Relaxed structures: WC on InGaAs2(110)

The contact is strained to fit the semiconductor's face, in one or more orientations, and the learned potential PET-MAD chose the terminations. DFT then relaxed each cell, with the semiconductor's middle held.

A periodic cell with two interfaces (As26C31Ga14In12W36), relaxed in r2SCAN:
119
Lattice="0 5.9201 0 -8.3083 0 0 0.9449 1.4037 41.6694" pbc="T T T"
As -6.231 1.363 1.038
As -2.077 1.363 1.038
Ga -4.154 5.92 1.038
Ga 0 5.92 1.038
In -6.231 2.96 3.116
In -2.077 2.96 3.116
As -4.154 4.557 3.116
As 0 4.557 3.116
As -6.231 1.363 5.193
As -2.077 1.363 5.193
Ga -4.154 5.92 5.193
Ga 0 5.92 5.193
As -4.132 4.533 7.25
In -2.058 2.928 7.292
In -6.239 2.974 7.266
As -0.013 4.557 7.272
As -6.241 1.293 9.294
Ga -4.15 5.926 9.286
As -2.068 1.352 9.402
Ga -0.005 5.869 9.378
In -6.136 2.913 11.292
In -2.095 3.012 11.439
As 0.074 4.486 11.435
As -4.176 4.63 11.361
Ga -4.911 5.117 13.707
As -5.339 2.104 13.812
Ga -7.959 5.095 13.823
As -2.065 2.106 13.903
W -3.68 0.705 15.586
W -3.678 3.533 15.594
W -6.479 0.625 15.667
W -0.885 0.628 15.666
W -6.478 3.603 15.673
W -0.888 3.601 15.677
C -2.31 5.078 16.397
C -7.826 2.114 16.474
C -5.048 2.113 16.513
C -2.311 2.115 16.513
C -7.828 5.075 16.499
C -5.068 5.077 16.458
W -3.682 5.076 18.127
W -6.449 2.114 18.178
W -3.68 2.115 18.178
W -0.909 2.114 18.18
W -6.446 5.075 18.173
W -0.917 5.076 18.165
C -7.836 3.595 19
C -5.059 3.599 18.997
C -2.299 3.597 18.992
C -7.835 6.555 19
C -5.059 6.55 18.997
C -2.299 6.553 18.991
W -6.449 3.595 20.69
W -3.68 3.597 20.687
W -0.912 3.596 20.688
W -6.449 6.553 20.69
W -3.68 6.551 20.686
W -0.912 6.553 20.689
C -5.062 2.115 21.514
C -2.298 2.113 21.515
C 0.474 2.114 21.512
C -5.062 5.074 21.515
C -2.296 5.075 21.513
C 0.473 5.074 21.512
W -6.449 2.114 23.2
W -3.679 2.114 23.206
W -0.911 2.113 23.203
W -6.449 5.074 23.201
W -3.679 5.074 23.208
W -0.911 5.074 23.203
C -5.06 3.595 24.033
C -2.295 3.593 24.044
C 0.47 3.594 24.029
C -5.06 6.554 24.034
C -2.295 6.554 24.038
C 0.47 6.553 24.022
W -6.451 3.596 25.709
W -3.681 3.596 25.739
W -0.913 3.591 25.722
W -6.452 6.554 25.696
W -3.67 6.554 25.733
W -0.912 6.552 25.728
C 0.48 2.116 26.532
C 0.467 5.067 26.537
C -5.069 2.145 26.554
C -2.299 2.088 26.611
C -5.071 5.053 26.56
C -2.294 5.09 26.615
W -6.514 2.015 28.207
W -3.704 2.106 28.245
W -0.857 2.193 28.245
W -3.701 5.118 28.242
W -6.54 5.252 28.196
W -0.888 4.863 28.257
C -5.015 6.57 28.82
As -5.342 3.62 29.736
As -2.2 3.507 30.016
Ga -2.21 6.561 30.042
Ga 0.382 6.579 30.08
In -5.254 4.451 32.257
As -3.217 6.131 32.308
As -7.457 5.864 32.384
In -1.312 4.354 32.493
As -5.287 2.797 34.337
Ga -7.341 1.371 34.384
Ga -3.218 1.435 34.433
As -1.124 2.7 34.454
In -5.286 4.364 36.477
In -1.132 4.364 36.477
As -7.363 5.961 36.477
As -3.209 5.961 36.477
Ga -7.363 1.404 38.554
Ga -3.209 1.404 38.554
As -5.286 2.766 38.554
As -1.132 2.766 38.554
In -5.286 4.364 40.631
In -1.132 4.364 40.631
As -7.363 5.961 40.631
As -3.209 5.961 40.631

A periodic cell with two interfaces (As55C60Ga27In24W72), relaxed in r2SCAN:
238
Lattice="8.3083 0 0 0 11.8402 0 -3.1189 -1.0237 41.9657" pbc="T T T"
Ga 0 0 1.038
Ga 4.154 0 1.038
As 2.077 1.363 1.038
As 6.231 1.363 1.038
Ga 0 5.92 1.038
Ga 4.154 5.92 1.038
As 2.077 7.283 1.038
As 6.231 7.283 1.038
In 2.077 2.96 3.116
In 6.231 2.96 3.116
As 0 4.557 3.116
As 4.154 4.557 3.116
In 2.077 8.88 3.116
In 6.231 8.88 3.116
As 0 10.477 3.116
As 4.154 10.477 3.116
Ga 0 0 5.193
Ga 4.154 0 5.193
As 2.077 1.363 5.193
As 6.231 1.363 5.193
Ga 0 5.92 5.193
Ga 4.154 5.92 5.193
As 2.077 7.283 5.193
As 6.231 7.283 5.193
In 6.224 3.053 7.228
As 0.009 10.41 7.234
As 4.117 10.374 7.176
In 2.05 2.954 7.292
As 0.016 4.612 7.299
As 4.104 4.585 7.274
In 6.227 8.832 7.299
In 2.055 8.764 7.365
As 6.158 1.301 9.146
Ga 4.129 -0.113 9.191
Ga -0.069 0.048 9.196
As 2.062 1.296 9.325
Ga 4.11 5.866 9.405
As 6.198 7.194 9.396
Ga 0.015 5.891 9.451
As 2.07 7.319 9.614
In 5.983 9.019 11.206
In 6.213 2.663 11.326
As -0.023 4.281 11.34
As 4.188 4.326 11.347
As -0.193 10.589 11.294
In 2.12 9.329 11.435
As 4.203 10.882 11.433
In 2.102 2.754 11.513
Ga -0.741 5.096 13.504
Ga 5.037 5.168 13.459
Ga 7.264 11.031 13.551
As 5.035 7.803 13.728
As -0.698 7.806 13.764
As 6.238 1.969 13.984
As 2.143 5.96 14.007
As 2.123 1.988 14.055
As 2.167 9.781 14.112
W 2.112 0.007 15.813
W 6.275 0.014 15.805
W 0.064 2.006 15.784
W 4.201 1.996 15.772
W 2.122 3.971 15.846
W 6.269 3.973 15.755
W 0.102 5.965 15.82
W 4.163 5.971 15.819
W 0.074 9.854 15.81
W 4.209 9.864 15.81
W 2.12 7.895 15.889
W 6.285 7.926 15.947
C 0.059 0.02 16.611
C 4.191 0.017 16.595
C 0.058 3.963 16.627
C 4.202 3.96 16.614
C 6.281 5.929 16.614
C 6.293 9.904 16.633
C 2.13 1.978 16.677
C 6.285 2.006 16.652
C 2.127 5.926 16.727
C 0.085 7.906 16.707
C 4.172 7.926 16.696
C 2.131 9.889 16.713
W 1.087 1.003 18.329
W 5.238 1.008 18.319
W -0.991 2.98 18.323
W 3.168 2.978 18.334
W 5.244 4.946 18.321
W -0.989 10.879 18.328
W 3.166 10.878 18.337
W 1.086 4.943 18.354
W -0.989 6.923 18.361
W 3.161 6.926 18.372
W 1.09 8.901 18.371
W 5.237 8.905 18.367
C -0.996 1.006 19.18
C 3.167 1.008 19.184
C 1.088 2.967 19.188
C 5.247 2.977 19.179
C -0.992 4.942 19.183
C 3.174 4.946 19.196
C 1.084 6.921 19.215
C 5.236 6.926 19.198
C -0.988 8.907 19.203
C 3.166 8.911 19.212
C 1.086 10.878 19.196
C 5.244 10.885 19.187
W 2.126 0.02 20.875
W 6.279 0.021 20.871
W 0.048 1.989 20.866
W 4.205 1.989 20.868
W 2.128 3.959 20.868
W 6.281 3.96 20.863
W 0.048 5.936 20.872
W 4.207 5.936 20.871
W 2.126 7.916 20.882
W 6.279 7.915 20.875
W 0.046 9.892 20.878
W 4.203 9.892 20.88
C 0.047 0.022 21.729
C 4.202 0.021 21.732
C 2.127 1.988 21.724
C 6.278 1.989 21.723
C 0.049 3.958 21.714
C 4.205 3.958 21.714
C 2.129 5.935 21.718
C 6.28 5.935 21.713
C 0.051 7.915 21.723
C 4.203 7.916 21.725
C 2.127 9.893 21.733
C 6.278 9.893 21.727
W 1.086 1.004 23.409
W 5.24 1.002 23.415
W -0.989 2.969 23.397
W 3.166 2.971 23.397
W 1.09 4.946 23.384
W 5.242 4.945 23.383
W -0.988 6.927 23.382
W 3.165 6.929 23.392
W 1.09 8.905 23.403
W 5.24 8.905 23.403
W -0.993 10.877 23.41
W 3.164 10.876 23.419
C -0.991 4.948 24.225
C 3.165 4.949 24.233
C 1.096 6.932 24.235
C 5.237 6.924 24.232
C -0.985 8.902 24.242
C -0.993 1.001 24.28
C 3.164 1.009 24.28
C 1.086 2.969 24.252
C 5.242 2.971 24.252
C 3.168 8.905 24.27
C 1.087 10.879 24.271
C 5.234 10.87 24.284
W 2.126 3.957 25.901
W 6.281 3.955 25.904
W 0.056 5.942 25.871
W 4.202 5.938 25.893
W 2.136 7.917 25.928
W 6.276 7.903 25.886
W 0.045 9.891 25.927
W 2.122 0.031 25.956
W 6.274 0.02 25.969
W 0.047 1.985 25.958
W 4.204 1.997 25.957
W 4.2 9.879 25.969
C 6.321 5.931 26.721
C 0.026 3.969 26.765
C 4.191 3.971 26.778
C 2.146 5.95 26.757
C 0.068 7.912 26.77
C 4.18 7.874 26.821
C 2.137 9.892 26.844
C 6.279 9.855 26.809
C 0.036 0.022 26.87
C 4.213 0.029 26.865
C 2.105 2.006 26.866
C 6.27 2.002 26.855
W 1.077 4.924 28.359
W 5.298 4.974 28.389
W 3.224 6.722 28.436
W -0.976 6.871 28.353
W 5.405 8.652 28.417
W 0.985 8.972 28.411
W 1.149 0.93 28.483
W 5.234 1.046 28.491
W -1.021 3.147 28.455
W 3.067 3.268 28.474
W -1.043 10.729 28.462
W 3.133 11.03 28.468
As 3.192 8.883 29.891
As -0.964 1.08 30.109
As 0.941 6.856 30.071
As 3.176 1.249 30.167
Ga 5.065 3.401 30.321
As 5.556 6.73 30.272
Ga 5.347 10.599 30.27
Ga 0.931 3.574 30.424
Ga 0.789 10.622 30.423
In -1.13 7.75 32.329
In 3.121 8.263 32.575
As 5.324 9.696 32.619
In -1.045 1.765 32.73
As 5.214 3.357 32.748
As 0.856 9.596 32.659
In 3.145 1.79 32.78
As 1.041 3.32 32.815
As 3.121 6.362 34.524
As -1.038 6.31 34.595
Ga 1.045 4.959 34.688
Ga 5.192 4.952 34.679
As 3.101 0.222 34.799
As -1.046 0.28 34.815
Ga 0.995 10.801 34.758
Ga 5.212 10.815 34.757
In -1.042 1.936 36.773
In 3.112 1.936 36.773
As 1.035 3.534 36.773
As 5.189 3.534 36.773
In -1.042 7.856 36.773
In 3.112 7.856 36.773
As 1.035 9.454 36.773
As 5.189 9.454 36.773
As -1.042 0.339 38.85
As 3.112 0.339 38.85
Ga 1.035 4.896 38.85
Ga 5.189 4.896 38.85
As -1.042 6.259 38.85
As 3.112 6.259 38.85
Ga 1.035 10.816 38.85
Ga 5.189 10.816 38.85
In -1.042 1.936 40.927
In 3.112 1.936 40.927
As 1.035 3.534 40.927
As 5.189 3.534 40.927
In -1.042 7.856 40.927
In 3.112 7.856 40.927
As 1.035 9.454 40.927
As 5.189 9.454 40.927
